Relaxed surfaces of KNaTa2Si4O14 (Pc)

Miller indices refer to the conventional cell with roughly a = 7.8 Å, b = 8.8 Å, c = 8.7 Å, beta = 90.0°. A slab's termination, or an adsorbate's site, needn't be the most stable one. Unless it was free, the lattice is the bulk crystal's, which may come from another functional.

A (100) slab (4 K, 4 Na, 56 O, 16 Si and 8 Ta atoms), relaxed in r2SCAN with the first 38 atoms held:
88
Lattice="8.7613 0 0 0 8.7844 0 0 0 31.3018" pbc="T T F"
Si 3.291 1.195 13.332
Si 5.439 3.358 13.339
Si 1.058 5.427 13.339
Si 7.672 7.59 13.332
Ta 8.753 2.165 13.608
Ta 4.373 6.62 13.608
O 8.147 0.28 13.75
O 6.908 2.85 13.75
O 2.528 5.934 13.75
O 3.766 8.505 13.75
O 1.859 1.515 13.979
O 4.344 2.294 13.962
O 0.76 3.979 13.964
O 5.14 4.805 13.964
O 8.724 6.49 13.962
O 6.239 7.27 13.979
K 5.974 0.689 15.662
O 8.63 2.085 15.673
Na 2.441 3.366 15.651
Na 6.822 5.419 15.651
O 4.25 6.7 15.673
K 1.594 8.096 15.662
O 1.872 1.513 17.376
O 4.353 2.292 17.407
O 0.769 3.986 17.395
O 5.15 4.798 17.395
O 8.733 6.493 17.407
O 6.252 7.272 17.376
Ta 8.744 2.16 17.522
Ta 4.363 6.625 17.522
O 8.151 0.277 17.623
O 6.91 2.851 17.628
O 2.53 5.933 17.628
O 3.77 8.507 17.623
Si 3.297 1.197 18.034
Si 5.442 3.357 18.032
Si 1.061 5.427 18.032
Si 7.677 7.588 18.034
O 8.6 1.907 7.742
O 4.147 6.83 7.747
K 6.093 0.658 7.908
K 1.617 8.116 7.966
Na 2.887 3.806 8.599
O 1.929 1.583 9.466
O 4.424 2.22 9.549
Ta 8.751 2.173 9.493
O 0.75 4.016 9.486
O 5.001 4.727 9.476
Ta 4.387 6.624 9.496
O 6.236 7.312 9.521
O 0.005 6.558 9.556
O 6.933 2.873 9.734
O 2.518 5.888 9.715
O 8.151 0.292 9.8
O 3.708 8.475 9.803
Si 3.304 1.178 10.18
Si 5.477 3.356 10.156
Si 1.04 5.446 10.158
Si 7.669 7.6 10.178
O 5.276 3.398 11.746
O 3.244 1.417 11.757
O 0.114 2.206 11.799
O 0.872 5.388 11.751
O 4.473 6.566 11.798
O 7.615 7.376 11.759
O 3.231 1.301 19.647
O 0.114 2.263 19.621
O 4.517 6.55 19.62
O 5.312 3.383 19.652
O 0.928 5.393 19.65
O 7.609 7.483 19.651
Si 7.649 7.667 21.249
Si 3.265 1.144 21.253
Si 5.414 3.306 21.26
Si 1.081 5.464 21.251
Ta 0.013 2.187 21.381
Ta 4.375 6.606 21.378
O 8.044 0.394 21.668
O 6.934 2.933 21.743
O 2.582 5.885 21.68
O 3.71 8.414 21.667
O 1.787 1.529 21.825
O 4.365 2.203 21.822
O 0 6.582 21.82
O 0.588 4.048 21.898
O 5.092 4.787 21.88
O 6.227 7.191 21.893
Na 7.242 5.059 22.746

A (010) slab (4 K, 4 Na, 56 O, 16 Si and 8 Ta atoms), relaxed in r2SCAN with the first 44 atoms held:
88
Lattice="7.8709 0 0 0.0015 8.7613 0 0 0 32.574" pbc="T T F"
O 2.222 5.14 12.308
O 5.653 5.149 12.301
O 0.007 0.872 12.896
Si 1.596 1.058 12.929
Si 6.289 1.06 12.93
Na 3.909 6.821 12.921
O 2.007 2.527 13.437
O 5.885 2.529 13.436
O 2.221 8.724 13.993
O 5.665 8.732 13.995
Ta 1.866 4.373 14.122
Ta 5.779 4.362 14.127
O 0.006 4.482 14.079
O 3.931 4.249 14.202
O 2.237 6.239 14.772
O 5.634 6.251 14.774
O 0.006 7.632 14.906
Si 1.59 7.672 15.092
Si 6.292 7.676 15.09
K 3.919 1.593 15.598
O 2.007 3.766 16.007
O 5.881 3.769 16.01
O 2.008 8.146 16.567
O 5.881 8.15 16.564
K 3.919 5.974 16.976
Si 1.59 3.291 17.481
Si 6.291 3.296 17.484
O 0.005 3.251 17.668
O 2.236 1.858 17.802
O 5.633 1.871 17.8
O 3.931 8.63 18.372
Ta 5.78 8.743 18.447
O 0.005 0.102 18.495
Ta 1.866 8.753 18.451
O 2.22 4.343 18.581
O 5.665 4.352 18.579
O 2.008 6.908 19.137
O 5.886 6.909 19.138
Si 1.597 5.439 19.645
Si 6.29 5.44 19.644
Na 3.908 2.44 19.653
O 0.008 5.252 19.678
O 2.221 0.759 20.266
O 5.652 0.768 20.273
K 3.942 0.155 6.377
O 2.018 7.339 7.118
O 5.872 7.343 7.117
Ta 1.947 7.626 8.835
Ta 5.942 7.627 8.833
O 2.084 0.968 8.884
O 5.802 0.97 8.884
O 0.01 7.838 9.191
O 3.945 7.796 9.185
O 2 5.92 9.778
O 5.891 5.919 9.771
Si 1.566 1.827 10.125
Si 6.319 1.829 10.126
Na 3.943 0.966 10.159
O 0.007 1.942 10.264
O 2.186 3.311 10.303
O 5.699 3.313 10.305
Si 1.612 4.783 10.836
Si 6.273 4.786 10.836
O 0.007 4.636 10.964
O 2.13 0.877 11.409
O 5.755 0.88 11.409
O 2.131 5.258 21.165
O 5.756 5.261 21.165
O 0.006 0.255 21.61
Si 1.611 0.402 21.738
Si 6.272 0.405 21.738
O 0.008 6.322 22.31
O 2.187 7.692 22.271
O 5.7 7.694 22.269
Na 3.944 5.346 22.415
Si 1.566 6.208 22.449
Si 6.32 6.21 22.448
O 1.999 1.539 22.796
O 5.89 1.538 22.803
O 3.944 3.415 23.389
O 0.009 3.458 23.383
Ta 1.946 3.245 23.739
Ta 5.942 3.246 23.741
O 2.085 5.349 23.69
O 5.803 5.35 23.69
O 2.017 2.958 25.455
O 5.871 2.962 25.457
K 3.942 4.536 26.197

A (100) slab (4 K, 4 Na, 56 O, 16 Si and 8 Ta atoms), relaxed in r2SCAN with the first 40 atoms held:
88
Lattice="8.7613 0 0 0 8.7844 0 0 0 29.63" pbc="T T F"
O 3.251 1.381 11.748
O 0.102 2.208 11.748
O 5.252 3.391 11.75
O 0.872 5.393 11.75
O 4.482 6.576 11.748
O 7.632 7.404 11.748
Si 3.291 1.195 13.332
Si 5.439 3.358 13.339
Si 1.058 5.427 13.339
Si 7.672 7.59 13.332
Ta 8.753 2.165 13.608
Ta 4.373 6.62 13.608
O 8.147 0.28 13.75
O 6.908 2.85 13.75
O 2.528 5.934 13.75
O 3.766 8.505 13.75
O 1.859 1.515 13.979
O 4.344 2.294 13.962
O 0.76 3.979 13.964
O 5.14 4.805 13.964
O 8.724 6.49 13.962
O 6.239 7.27 13.979
K 5.974 0.689 15.662
O 8.63 2.085 15.673
Na 2.441 3.366 15.651
Na 6.822 5.419 15.651
O 4.25 6.7 15.673
K 1.594 8.096 15.662
O 1.872 1.513 17.376
O 4.353 2.292 17.407
O 0.769 3.986 17.395
O 5.15 4.798 17.395
O 8.733 6.493 17.407
O 6.252 7.272 17.376
Ta 8.744 2.16 17.522
Ta 4.363 6.625 17.522
O 8.151 0.277 17.623
O 6.91 2.851 17.628
O 2.53 5.933 17.628
O 3.77 8.507 17.623
O 8.562 2.012 7.825
O 4.181 6.773 7.825
K 6.114 0.662 7.986
K 1.733 8.123 7.986
Na 2.908 3.816 8.61
Na 7.289 4.969 8.61
O 0.714 4.068 9.447
O 5.095 4.717 9.447
O 1.959 1.591 9.454
O 4.435 2.232 9.534
O 0.054 6.552 9.534
O 6.34 7.194 9.454
Ta 0.036 2.158 9.613
Ta 4.416 6.627 9.613
O 6.948 2.933 9.734
O 2.567 5.852 9.734
O 8.162 0.279 9.751
O 3.781 8.505 9.751
Si 3.332 1.183 10.191
Si 5.475 3.337 10.193
Si 1.094 5.447 10.193
Si 7.713 7.601 10.191
Si 3.294 1.196 18.085
Si 5.44 3.357 18.08
Si 1.06 5.427 18.08
Si 7.675 7.588 18.085
O 0.116 2.232 19.529
O 4.497 6.553 19.529
O 3.233 1.316 19.662
O 5.288 3.379 19.657
O 0.907 5.406 19.657
O 7.613 7.469 19.662
Si 3.261 1.144 21.294
Ta 8.76 2.191 21.345
Si 5.43 3.324 21.292
Si 1.049 5.461 21.292
Ta 4.379 6.593 21.345
Si 7.642 7.641 21.294
O 8.068 0.381 21.628
O 6.947 2.875 21.632
O 2.567 5.909 21.632
O 3.687 8.404 21.628
O 1.771 1.508 21.801
O 4.368 2.211 21.823
O 0.665 3.975 21.8
O 5.046 4.81 21.8
O 8.749 6.573 21.823
O 6.152 7.277 21.801

A (110) slab (4 K, 4 Na, 56 O, 16 Si and 8 Ta atoms), relaxed in r2SCAN with the first 52 atoms held:
88
Lattice="8.7613 0 0 -0.0013 11.7948 0 0 0 31.1374" pbc="T T F"
O 2.526 8.333 12.227
Si 3.296 1.946 12.256
Ta 8.743 3.005 12.517
O 4.351 3.18 12.52
Ta 4.371 8.938 12.579
O 8.723 8.605 12.756
Si 7.671 9.845 13.021
O 6.909 3.449 13.058
Na 6.82 6.68 13.299
O 6.238 9.174 13.289
O 3.251 1.025 13.559
O 0.768 4.449 13.642
Si 5.44 3.556 13.697
O 3.765 10.247 13.942
O 0.102 1.641 14.112
O 5.148 5.054 14.184
O 4.248 7.62 14.17
O 8.145 10.664 14.316
Si 3.29 11.624 14.615
O 5.252 2.521 14.902
Si 1.06 5.098 15.078
O 2.528 5.744 15.114
K 1.592 8.667 15.093
O 8.732 6.308 15.323
O 1.857 11.431 15.311
Ta 8.753 0.368 15.468
Ta 4.362 6.33 15.497
O 4.344 0.228 15.818
O 6.251 6.91 15.82
O 6.908 0.783 16.031
K 5.973 9.693 16.012
Si 5.439 1.436 16.064
O 0.872 4.012 16.238
Si 7.676 6.706 16.521
O 3.769 7.664 16.829
O 0.76 1.481 16.944
O 4.482 4.895 17.027
O 8.629 10.725 16.952
O 8.149 8.078 17.199
Si 1.058 2.977 17.444
O 5.14 2.097 17.495
O 7.632 5.511 17.578
O 1.87 9.163 17.839
Na 2.44 11.694 17.791
O 2.528 3.081 18.089
Si 3.296 8.488 18.118
Ta 4.373 3.686 18.441
Ta 8.743 9.547 18.379
O 4.351 9.722 18.382
O 8.724 3.353 18.618
Si 7.672 4.592 18.883
O 6.909 9.991 18.92
K 2.891 10.878 6.274
O 1.401 9.981 7.85
O 4.267 11.763 8.172
Si 1.208 10.315 9.359
O 0.111 11.528 9.614
Ta 4.353 11.478 9.905
O 6.271 0.224 9.985
O 2.583 10.827 10.136
K 6.22 2.958 10.264
O 0.745 9.061 10.302
Si 7.731 0.108 10.675
O 3.94 1.253 10.945
Na 1.771 4.783 10.944
O 8.498 3.95 11.022
O 4.807 9.698 10.984
O 0.774 6.573 11.291
O 8.042 1.423 11.525
Si 1.001 8.077 11.542
O 7.549 10.696 11.72
O 1.875 2.581 11.966
Na 6.674 1.301 19.106
O 6.228 3.919 19.195
O 3.179 7.464 19.362
Si 5.408 10.194 19.632
O 3.665 4.882 19.81
O 5.162 11.713 19.895
O 8.275 5.56 20.039
O 0.366 8.522 20.045
Si 3.412 6.347 20.535
O 5.437 9.046 20.761
Ta 0.119 6.996 21.038
O 1.942 6.412 21.359
O 4.704 6.687 21.415
O 7.301 7.394 21.883
Si 5.595 7.98 22.023
O 5.332 8.451 23.444

A (120) slab (6 K, 6 Na, 84 O, 24 Si and 12 Ta atoms), relaxed in r2SCAN with the first 48 atoms held:
132
Lattice="8.7613 0 0 -0.0027 18.0269 0 0 0 26.8719" pbc="T T F"
O 8.629 4.457 11.421
Si 5.438 7.116 11.395
O 4.247 13.579 11.615
Si 1.058 10.899 11.654
Si 3.296 1.963 11.796
O 1.87 2.692 11.751
O 2.527 11.499 11.899
O 0.758 6.873 12.243
O 8.731 11.964 12.28
O 3.763 16.138 12.255
Ta 8.743 2.88 12.387
O 4.351 3.044 12.447
O 0.87 9.495 12.398
Na 2.44 5.101 12.529
Ta 4.361 11.929 12.451
O 3.251 0.669 12.729
O 8.144 16.411 12.743
K 1.591 14.27 12.829
O 6.25 12.371 12.945
O 6.909 3.124 13.043
O 5.139 7.275 12.964
Si 1.057 8.124 13.202
Si 3.289 17.221 13.338
O 4.481 10.074 13.431
O 0.102 1.072 13.451
Si 7.675 11.951 13.541
Si 5.44 3.017 13.682
O 2.526 8.012 13.846
O 0.768 3.88 13.921
O 1.856 16.813 13.933
K 5.972 14.941 14.032
O 3.768 12.757 14.144
O 7.631 10.477 14.153
Na 6.82 6.101 14.321
Ta 8.751 17.453 14.32
O 8.723 8.098 14.434
Ta 4.371 8.471 14.375
O 5.252 1.647 14.486
O 5.148 4.276 14.63
O 8.148 13.028 14.629
O 4.341 17.207 14.606
O 6.906 17.663 14.988
O 6.238 8.463 15.123
Si 7.671 9.184 15.088
Si 5.439 0.243 15.231
O 8.628 15.611 15.256
Si 1.06 4.026 15.489
O 4.248 6.706 15.451
O 3.737 1.051 7.403
O 1.609 9.418 7.757
Si 2.997 8.874 8.303
O 8.655 0.671 8.403
K 1.804 3.051 8.422
O 0.704 15.969 8.409
O 3.792 4.726 8.521
O 3.305 7.383 8.503
O 4.121 9.937 8.636
O 0.859 13.199 8.711
Ta 8.681 9.637 8.843
O 8.07 5.439 8.9
O 6.81 10.049 8.868
Ta 4.101 0.421 8.988
Si 0.776 17.449 9.014
Na 3.134 12.677 9.059
O 4.462 16.607 9.096
O 6.082 0.831 9.24
O 5.034 13.941 9.238
Si 3.317 5.9 9.407
Si 1.006 14.616 9.356
O 2.169 17.964 9.513
Si 7.591 0.836 9.673
O 8.729 8.112 9.657
K 5.91 3.833 9.778
Si 5.41 9.916 9.772
O 1.823 5.864 9.983
O 2.469 14.848 10.019
O 0.704 10.731 10.065
O 3.822 1.823 10.288
O 8.244 17.362 10.274
Na 6.869 13.125 10.379
Ta 4.389 15.176 10.38
Ta 8.675 6.066 10.451
O 5.341 8.527 10.528
O 8.683 14.833 10.633
O 8.021 1.935 10.735
O 4.286 6.185 10.712
O 5.169 11.175 10.689
O 6.245 15.654 11.084
O 6.899 6.541 11.177
Si 7.77 16.036 11.243
O 2.517 4.602 15.653
Si 3.415 13.165 15.651
O 1.91 13.586 15.8
O 0.708 0.027 16.147
O 8.649 4.954 16.136
O 3.635 9.272 16.078
O 4.409 14.311 16.212
O 0.958 2.628 16.351
Ta 4.283 5.162 16.4
Ta 0.078 14.174 16.485
O 8.222 9.35 16.575
O 3.864 11.838 16.606
O 5.105 0.412 16.819
O 6.2 5.267 16.915
O 6.909 14.471 16.967
Si 1.014 1.238 17.105
K 1.574 7.334 17.114
O 4.311 3.026 17.162
Si 3.218 10.331 17.187
Na 2.814 15.97 17.208
O 6.559 11.244 17.265
Si 7.699 5.263 17.458
O 1.716 10.333 17.633
Si 5.418 14.567 17.551
Na 7.566 16.646 17.571
O 0.096 12.627 17.72
O 0.737 15.322 17.711
Ta 8.496 10.809 17.844
Si 5.186 11.728 17.836
O 2.423 1.065 17.982
Ta 4.293 1.535 18.015
O 3.642 5.694 17.979
O 8.493 1.226 18.245
O 5.028 15.958 18.165
O 8.193 6.451 18.313
O 7.74 3.793 18.392
K 6.226 8.139 18.426
O 4.311 10.467 18.437
O 5.12 13.197 18.471
Si 7.384 2.311 18.578
O 5.98 1.785 19.096
O 8.096 10.234 19.443
